Relaxed surfaces of LiSb4Te4 (P-3m1)

Miller indices refer to the conventional cell with roughly a = 4.2 Å, c = 17.1 Å. A slab's termination, or an adsorbate's site, needn't be the most stable one. Unless it was free, the lattice is the bulk crystal's, which may come from another functional.

A (10-15) slab (5 Li, 20 Sb and 20 Te atoms), relaxed in r2SCAN+D4 with the first 15 atoms held:
45
Lattice="4.2345 0 0 2.1172 25.318 0 0 0 27.0914" pbc="T T F"
Te 2.117 14.09 11.398
Sb 4.234 16.281 11.927
Te 4.234 3.036 12.198
Te 2.117 18.386 12.365
Sb 2.117 5.141 12.636
Te 4.234 7.332 13.165
Sb 4.234 21.065 13.406
Li 2.117 9.383 13.546
Sb 2.117 23.019 13.686
Te 4.234 11.434 13.927
Sb 2.117 13.625 14.456
Te 2.117 0.38 14.726
Te 4.234 15.73 14.894
Sb 4.234 2.485 15.164
Te 2.117 4.676 15.693
Te 4.234 8.605 7.177
Sb 2.117 10.655 7.788
Te 4.234 12.888 7.943
Li 2.117 14.798 8.601
Sb 2.117 1.265 8.653
Te 4.234 16.704 9.063
Sb 4.234 3.133 9.286
Te 2.117 5.871 9.606
Sb 2.117 19.155 9.605
Te 4.234 21.144 9.713
Sb 4.234 7.874 10.089
Te 2.117 10.199 10.586
Li 4.234 12.189 10.701
Sb 2.117 23.616 10.878
Sb 2.117 0.211 11.279
Sb 2.117 18.555 15.812
Sb 4.234 20.468 16.213
Li 4.234 6.577 16.39
Te 2.117 8.567 16.505
Sb 4.234 10.892 17.003
Te 2.117 22.94 17.378
Te 2.117 12.895 17.486
Sb 4.234 24.929 17.487
Sb 4.234 15.633 17.806
Te 4.234 2.063 18.029
Sb 2.117 17.501 18.438
Li 2.117 3.968 18.491
Te 4.234 5.878 19.148
Sb 2.117 8.111 19.303
Te 4.234 10.161 19.914

A (10-13) slab (4 Li, 16 Sb and 16 Te atoms), relaxed in r2SCAN+D4 with the first 18 atoms held:
36
Lattice="4.2345 0 0 2.1172 20.6357 0 0 0 24.0847" pbc="T T F"
Te 2.117 2.574 10.243
Sb 4.234 0.426 10.334
Sb 2.117 7.39 10.387
Te 4.234 18.807 10.358
Li 2.117 16.726 10.491
Sb 4.234 5.426 10.595
Sb 2.117 12.39 10.648
Te 4.234 14.644 10.624
Te 4.234 10.241 10.74
Te 4.234 0.619 13.345
Sb 4.234 19.106 13.436
Sb 4.234 5.435 13.49
Te 2.117 16.852 13.461
Li 4.234 14.77 13.594
Sb 2.117 3.471 13.697
Te 2.117 12.689 13.727
Te 2.117 8.286 13.842
Sb 4.234 10.434 13.751
Te 4.234 4.744 7.136
Sb 2.117 2.776 7.383
Te 4.234 0.209 7.462
Li 4.234 18.939 7.474
Sb 2.117 7.77 7.589
Te 2.117 12.46 7.591
Te 2.117 16.817 7.586
Sb 4.234 9.756 7.849
Sb 4.234 14.651 7.752
Sb 4.234 1.104 16.236
Sb 2.117 16.845 16.332
Sb 2.117 3.091 16.496
Te 4.234 14.679 16.499
Te 4.234 19.036 16.493
Te 4.234 10.652 16.623
Li 2.117 12.557 16.611
Sb 2.117 8.084 16.702
Te 4.234 6.117 16.949

A (10-17) slab (6 Li, 24 Sb and 24 Te atoms), relaxed in r2SCAN+D4 with the first 28 atoms held:
54
Lattice="4.2345 0 0 2.1172 31.0443 0 0 0 29.32" pbc="T T F"
Li 4.234 9.818 11.567
Te 4.234 18.893 11.868
Sb 2.117 26.282 11.864
Sb 2.117 2.749 12.04
Te 2.117 11.78 12.277
Te 4.234 4.825 12.919
Sb 4.234 13.856 13.156
Sb 2.117 21.367 13.331
Te 4.234 28.755 13.327
Li 2.117 6.786 13.629
Te 2.117 15.861 13.931
Sb 4.234 23.25 13.926
Sb 2.117 30.761 14.102
Te 4.234 8.747 14.339
Te 2.117 1.792 14.981
Sb 2.117 10.823 15.218
Sb 4.234 18.334 15.394
Te 2.117 25.723 15.389
Li 4.234 3.754 15.691
Te 4.234 12.829 15.993
Sb 2.117 20.217 15.989
Sb 4.234 27.728 16.164
Te 2.117 5.715 16.401
Te 2.117 29.804 17.043
Sb 4.234 7.791 17.28
Sb 2.117 15.302 17.456
Te 4.234 22.69 17.452
Li 2.117 0.721 17.753
Te 4.234 6.954 7.23
Sb 2.117 8.896 8.212
Te 4.234 11.013 8.856
Te 2.117 3.753 9.193
Sb 2.117 27.669 9.409
Li 2.117 12.901 9.617
Sb 4.234 5.694 9.911
Te 4.234 14.699 10.374
Sb 4.234 29.366 10.425
Te 2.117 7.89 10.842
Te 4.234 0.831 11.223
Sb 2.117 17.005 11.322
Sb 4.234 24.402 11.261
Sb 2.117 24.579 17.998
Te 2.117 9.708 18.097
Sb 4.234 17.182 18.059
Te 4.234 2.649 18.478
Sb 4.234 12.218 18.895
Te 4.234 26.885 18.946
Sb 2.117 4.845 19.409
Li 2.117 28.682 19.703
Sb 2.117 13.914 19.911
Te 4.234 6.787 20.127
Te 4.234 30.57 20.464
Sb 4.234 1.644 21.108
Te 2.117 3.585 22.09

A (21-33) slab (8 Li, 32 Sb and 32 Te atoms), relaxed in r2SCAN+D4 with the first 36 atoms held:
72
Lattice="11.2033 0 0 0.8002 17.9468 0 0 0 23.9344" pbc="T T F"
Te 3.201 4.565 9.837
Te 8.002 0.788 9.887
Sb 5.602 2.738 9.876
Sb 9.603 8.818 9.9
Li 11.203 16.983 9.945
Sb 0.8 7.202 9.99
Sb 4.801 13.282 10.013
Te 2.401 15.232 10.003
Te 7.202 11.455 10.053
Te 4.001 0.467 11.235
Sb 1.6 2.417 11.225
Te 10.403 4.244 11.185
Sb 5.602 8.497 11.248
Sb 8.002 6.881 11.338
Li 7.202 16.662 11.293
Te 3.201 11.134 11.401
Sb 0.8 12.961 11.361
Te 9.603 14.911 11.351
Te 6.402 3.923 12.533
Te 11.203 0.146 12.584
Sb 8.803 2.095 12.573
Sb 1.6 8.176 12.596
Li 3.201 16.341 12.641
Sb 4.001 6.56 12.686
Te 10.403 10.812 12.749
Sb 8.002 12.64 12.71
Te 5.602 14.59 12.699
Sb 4.801 1.774 13.921
Te 2.401 3.602 13.882
Sb 8.803 7.854 13.945
Te 8.002 17.771 13.932
Sb 11.203 6.239 14.035
Te 1.6 14.269 14.048
Li 10.403 16.02 13.99
Te 6.402 10.491 14.098
Sb 4.001 12.319 14.058
Te 11.241 5.288 7.04
Te 5.275 1.847 7.217
Sb 2.286 3.558 7.339
Te 10.257 16.194 7.34
Sb 8.562 7.773 7.449
Te 3.842 12.082 7.415
Sb 1.636 13.922 7.535
Li 7.823 17.615 7.474
Sb 6.553 9.833 7.679
Te 7.243 5.327 8.16
Li 4.415 17.942 8.435
Te 1.005 1.301 8.491
Sb 9.526 3.582 8.492
Te 11.048 12.021 8.537
Sb 4.674 7.909 8.628
Sb 8.785 14.221 8.624
Te 6.183 15.64 8.71
Sb 2.451 9.738 8.96
Sb 7.151 5.319 14.974
Te 4.22 17.363 15.225
Sb 0.818 0.836 15.311
Sb 4.928 7.148 15.306
Te 9.758 3.035 15.398
Sb 11.28 11.475 15.442
Te 8.598 13.756 15.443
Li 5.988 15.062 15.499
Te 2.36 9.729 15.775
Sb 3.05 5.224 16.256
Sb 7.967 1.135 16.399
Te 5.76 2.975 16.519
Sb 1.041 7.283 16.485
Li 2.58 15.389 16.46
Sb 7.317 11.499 16.595
Te 11.349 16.809 16.594
Te 4.328 13.21 16.717
Te 9.565 9.768 16.894

A (10-12) slab (4 Li, 16 Sb and 16 Te atoms), relaxed in r2SCAN+D4 with the first 12 atoms held:
36
Lattice="4.2345 0 0 0 18.9365 0 0 0 27.2774" pbc="T T F"
Te 0 16.707 11.476
Li 2.117 14.676 11.948
Te 0 12.644 12.421
Sb 2.117 10.424 12.814
Te 0 8.32 13.256
Sb 2.117 5.449 13.376
Sb 0 3.545 13.902
Te 2.117 0.674 14.022
Sb 0 17.507 14.464
Te 2.117 15.287 14.857
Li 0 13.255 15.329
Te 2.117 11.223 15.801
Te 2.117 4.011 6.964
Sb 0 5.93 7.152
Te 2.117 18.496 7.816
Sb 0 1.507 7.943
Li 0 15.808 8.847
Te 2.117 14.14 9.031
Sb 0 11.999 9.62
Sb 0 6.726 9.919
Te 2.117 9.85 9.958
Sb 2.117 4.88 10.564
Te 0 2.107 10.692
Sb 2.117 18.875 11.223
Sb 0 9.056 16.055
Te 2.117 6.887 16.585
Sb 0 4.114 16.713
Te 0 18.08 17.32
Sb 2.117 2.268 17.359
Sb 2.117 15.932 17.658
Te 0 13.791 18.247
Li 2.117 12.123 18.431
Sb 2.117 7.487 19.334
Te 0 9.435 19.462
Sb 2.117 3.065 20.125
Te 0 4.983 20.313

A (10-16) slab (5 Li, 20 Sb and 20 Te atoms), relaxed in r2SCAN+D4 with the first 16 atoms held:
45
Lattice="4.2345 0 0 0 28.0878 0 0 0 25.3117" pbc="T T F"
Sb 2.117 1.27 10.708
Sb 2.117 10.696 10.787
Te 2.117 20.334 11.134
Te 0 3.327 11.334
Li 0 22.342 11.699
Te 0 13.27 12.064
Te 2.117 24.351 12.263
Sb 2.117 5.901 12.611
Sb 2.117 15.327 12.69
Sb 0 26.486 12.987
Sb 0 7.823 13.066
Te 0 17.462 13.414
Te 2.117 0.455 13.613
Li 2.117 19.47 13.978
Te 2.117 10.397 14.343
Te 0 21.478 14.542
Te 0 19.181 7.561
Li 0 0.424 7.678
Te 2.117 1.98 7.879
Sb 2.117 11.932 8.272
Sb 2.117 21.16 8.408
Sb 0 4.462 8.686
Te 0 23.321 8.8
Te 2.117 6.391 8.993
Sb 0 13.703 9.207
Te 2.117 16.244 9.616
Li 2.117 25.09 9.6
Te 0 27.143 10.016
Sb 0 8.784 10.34
Sb 0 18.152 10.328
Sb 0 3.233 14.786
Sb 0 12.429 15.274
Sb 2.117 23.655 15.332
Sb 2.117 5.116 15.368
Te 2.117 14.641 15.613
Te 0 25.623 15.936
Li 0 16.702 16.147
Sb 2.117 0.189 16.523
Te 0 7.38 16.716
Te 2.117 18.527 16.817
Sb 2.117 9.401 17.018
Sb 0 1.987 17.319
Sb 0 20.668 17.273
Te 0 11.641 17.923
Te 2.117 22.676 18.104

A (10-16) slab (5 Li, 20 Sb and 20 Te atoms), relaxed in r2SCAN+D4 with the first 19 atoms held:
45
Lattice="4.2345 0 0 0 28.0878 0 0 0 27.2259" pbc="T T F"
Li 0 10.852 11.334
Te 0 1.779 11.699
Te 2.117 12.86 11.898
Sb 2.117 22.498 12.246
Sb 2.117 3.836 12.325
Sb 0 14.995 12.622
Sb 0 24.42 12.701
Te 0 5.971 13.049
Te 2.117 17.052 13.248
Li 2.117 7.979 13.613
Te 2.117 26.994 13.978
Te 0 9.987 14.177
Sb 0 19.626 14.525
Sb 0 0.963 14.604
Sb 2.117 12.122 14.901
Sb 2.117 21.547 14.98
Te 2.117 3.098 15.328
Te 0 14.179 15.527
Li 0 5.106 15.892
Te 0 7.694 7.214
Sb 2.117 9.712 8.05
Te 0 11.864 8.559
Li 2.117 13.831 9.177
Te 2.117 4.621 9.402
Te 0 15.685 9.807
Sb 0 6.615 9.963
Sb 0 25.602 10.124
Sb 2.117 18.094 10.584
Te 2.117 8.874 10.738
Te 0 20.061 10.899
Sb 2.117 27.389 10.854
Te 0 24.032 16.17
Te 2.117 6.974 16.472
Sb 2.117 16.986 16.732
Sb 2.117 25.968 16.742
Sb 0 9.205 17.244
Sb 0 18.853 17.298
Te 0 0.13 17.499
Te 2.117 11.164 17.878
Li 2.117 2.063 17.984
Sb 0 13.867 18.434
Te 0 4.032 18.71
Sb 2.117 6.157 19.182
Sb 2.117 15.661 19.24
Te 0 8.174 20.01

A (10-11) slab (3 Li, 12 Sb and 12 Te atoms), relaxed in r2SCAN+D4 with the first 9 atoms held:
27
Lattice="4.2345 0 0 2.1172 17.8395 0 0 0 24.6364" pbc="T T F"
Sb 4.234 8.297 10.729
Li 2.117 16.332 11.168
Sb 2.117 6.528 11.606
Te 4.234 14.426 12.016
Te 4.234 3.731 12.268
Sb 2.117 12.321 12.823
Sb 2.117 1.749 13.101
Te 4.234 10.339 13.656
Te 2.117 17.483 13.908
Sb 2.117 9.8 7.4
Sb 4.234 7.883 7.911
Te 2.117 15.156 8.137
Li 4.234 16.817 8.2
Te 2.117 4.926 9.062
Sb 4.234 13.338 9.293
Sb 4.234 2.854 9.513
Te 2.117 11.139 9.898
Te 2.117 0.621 10.259
Sb 2.117 7.258 14.632
Sb 4.234 5.346 15.057
Li 4.234 15.382 15.135
Te 2.117 13.471 15.399
Te 2.117 2.871 15.829
Sb 4.234 11.083 16.382
Sb 4.234 0.563 16.61
Te 2.117 9.152 17.06
Te 4.234 16.61 17.583

A (11-26) slab (7 Li, 28 Sb and 28 Te atoms), relaxed in r2SCAN+D4 with the first 21 atoms held:
63
Lattice="7.3343 0 0 0 21.5911 0 0 0 25.9869" pbc="T T F"
Te 0 1.837 11.007
Li 0 16.608 11.281
Te 0 9.788 11.556
Sb 6.112 6.44 11.738
Sb 6.112 20.752 11.678
Te 6.112 13.996 11.999
Te 4.89 17.975 12.276
Sb 4.89 3.94 12.537
Sb 4.89 11.218 12.596
Te 3.667 0.592 12.719
Li 3.667 15.363 12.993
Te 3.667 8.543 13.268
Sb 2.445 5.194 13.45
Sb 2.445 19.507 13.39
Te 2.445 12.75 13.711
Te 1.222 16.729 13.988
Sb 1.222 2.694 14.249
Sb 1.222 9.973 14.308
Te 0 20.937 14.431
Li 0 14.117 14.705
Te 0 7.297 14.98
Te 1.33 0.327 7.221
Sb 1.18 7.654 7.547
Sb 1.117 15.113 7.737
Te 0.662 4.895 7.839
Li 0.13 19.494 8.048
Te 0.048 12.493 8.095
Sb 6.311 1.521 8.33
Te 6.333 16.763 8.358
Sb 6.279 8.995 8.674
Te 4.987 20.583 8.808
Sb 4.908 6.538 9.137
Sb 5.007 13.764 9.362
Te 3.708 11.19 9.7
Li 3.702 17.912 9.754
Te 3.903 3.258 9.866
Sb 2.487 0.581 9.962
Sb 2.516 7.79 10.126
Te 2.44 15.388 10.237
Sb 1.196 5.245 10.63
Te 1.365 19.259 10.633
Sb 1.316 12.39 10.885
Sb 6.018 18.335 15.102
Sb 6.138 3.889 15.357
Te 5.969 11.466 15.354
Te 4.894 15.337 15.75
Sb 4.818 1.344 15.861
Sb 4.847 8.553 16.025
Te 3.431 5.876 16.121
Li 3.633 12.813 16.233
Te 3.626 19.535 16.287
Sb 2.327 16.961 16.625
Sb 2.426 2.596 16.85
Te 2.347 10.142 17.179
Sb 1.055 0.139 17.313
Te 1.002 13.962 17.629
Sb 1.024 7.613 17.657
Li 7.204 11.231 17.939
Te 7.286 18.232 17.892
Te 6.672 4.239 18.148
Sb 6.218 15.612 18.25
Sb 6.154 1.481 18.44
Te 6.004 8.807 18.766

A (0001) slab (1 Li, 4 Sb and 4 Te atoms), relaxed in r2SCAN+D4 with the first 3 atoms held:
9
Lattice="4.2345 0 0 -2.1172 3.6672 0 0 0 29.138" pbc="T T F"
Li 0 0 12.493
Te 2.117 1.222 14.184
Sb 0 2.445 16.078
Te 0 0 7.2
Sb 2.117 1.222 8.928
Te 0 2.445 10.837
Te 0 0 17.842
Sb 2.117 1.222 20.474
Sb 0 2.445 22.028

A (10-16) slab (10 Li, 40 Sb and 40 Te atoms), relaxed in r2SCAN+D4 with the first 36 atoms held:
90
Lattice="8.4689 0 0 0 28.0878 0 0 0 25.6769" pbc="T T F"
Sb 2.117 1.27 10.708
Sb 6.352 1.27 10.708
Sb 2.117 10.696 10.787
Sb 6.352 10.696 10.787
Te 2.117 20.334 11.134
Te 6.352 20.334 11.134
Te 0 3.327 11.334
Te 4.234 3.327 11.334
Li 0 22.342 11.699
Li 4.234 22.342 11.699
Te 0 13.27 12.064
Te 4.234 13.27 12.064
Te 2.117 24.351 12.263
Te 6.352 24.351 12.263
Sb 2.117 5.901 12.611
Sb 6.352 5.901 12.611
Sb 2.117 15.327 12.69
Sb 6.352 15.327 12.69
Sb 0 26.486 12.987
Sb 4.234 26.486 12.987
Sb 0 7.823 13.066
Sb 4.234 7.823 13.066
Te 0 17.462 13.414
Te 4.234 17.462 13.414
Te 2.117 0.455 13.613
Te 6.352 0.455 13.613
Li 2.117 19.47 13.978
Li 6.352 19.47 13.978
Te 2.117 10.397 14.343
Te 6.352 10.397 14.343
Te 0 21.478 14.542
Te 4.234 21.478 14.542
Sb 0 3.029 14.89
Sb 4.234 3.029 14.89
Sb 0 12.454 14.969
Sb 4.234 12.454 14.969
Te 4.243 19.179 7.562
Te 8.459 19.174 7.563
Li 0 0.46 7.682
Te 2.176 1.977 7.939
Te 6.293 1.979 7.94
Sb 2.116 11.901 8.247
Sb 6.353 11.91 8.256
Sb 2.117 21.17 8.407
Sb 6.356 21.159 8.409
Sb 0 4.217 8.627
Sb 4.234 4.525 8.706
Te 0.003 23.319 8.822
Te 4.229 23.311 8.839
Te 2.084 6.358 9.007
Te 6.386 6.356 9.006
Sb 0.014 13.677 9.158
Sb 4.222 13.674 9.157
Te 2.118 16.242 9.586
Li 2.134 25.106 9.582
Li 6.335 25.105 9.583
Te 6.351 16.222 9.697
Te 8.468 27.126 10.038
Te 4.236 27.212 10.119
Sb 0 8.78 10.338
Sb 4.234 8.76 10.324
Sb 0.013 18.157 10.321
Sb 4.222 18.157 10.321
Sb 6.352 4.945 15.339
Sb 2.117 4.964 15.353
Sb 2.13 23.655 15.356
Sb 6.338 23.655 15.356
Te 2.116 14.6 15.558
Te 6.353 14.687 15.639
Te 0.001 25.59 15.98
Li 0.017 16.708 16.093
Li 4.218 16.706 16.095
Te 4.234 25.571 16.091
Sb 2.13 0.05 16.52
Sb 6.338 0.047 16.518
Te 4.268 7.366 16.669
Te 8.435 7.368 16.671
Te 2.123 18.501 16.838
Te 6.349 18.493 16.855
Sb 2.117 9.199 16.971
Sb 6.351 9.507 17.05
Sb 4.235 20.642 17.27
Sb 8.464 20.654 17.268
Sb 4.235 1.823 17.43
Sb 8.467 1.814 17.421
Te 0.058 11.746 17.737
Te 4.176 11.748 17.738
Li 6.352 13.265 17.995
Te 2.108 22.633 18.115
Te 6.362 22.639 18.114

A (10-12) slab (4 Li, 16 Sb and 16 Te atoms), relaxed in r2SCAN+D4 with the first 12 atoms held:
36
Lattice="4.2345 0 0 0 18.9365 0 0 0 27.6839" pbc="T T F"
Li 0 16.096 11.828
Te 2.117 14.064 12.301
Sb 0 11.844 12.694
Te 2.117 9.74 13.136
Sb 0 6.869 13.256
Sb 2.117 4.966 13.782
Te 0 2.095 13.902
Sb 2.117 18.927 14.344
Te 0 16.707 14.737
Li 2.117 14.676 15.209
Te 0 12.644 15.682
Sb 2.117 10.424 16.075
Te 0 5.294 7.348
Sb 2.117 3.351 7.737
Te 0 0.799 8.03
Li 2.117 17.895 8.485
Te 0 15.759 8.994
Sb 2.117 13.65 9.467
Te 0 11.439 9.68
Sb 2.117 8.819 10.339
Sb 0 6.779 10.395
Te 2.117 3.587 10.603
Sb 0 1.416 10.858
Te 2.117 18.107 11.559
Te 0 8.228 16.422
Sb 2.117 5.295 16.733
Sb 0 3.331 17.063
Te 2.117 0.516 17.43
Sb 0 17.077 17.618
Te 2.117 15.044 18.102
Li 0 12.849 18.531
Te 2.117 11.001 18.878
Sb 0 8.473 19.284
Te 2.117 6.541 19.748
Sb 0 3.344 19.949
Sb 2.117 1.391 20.137
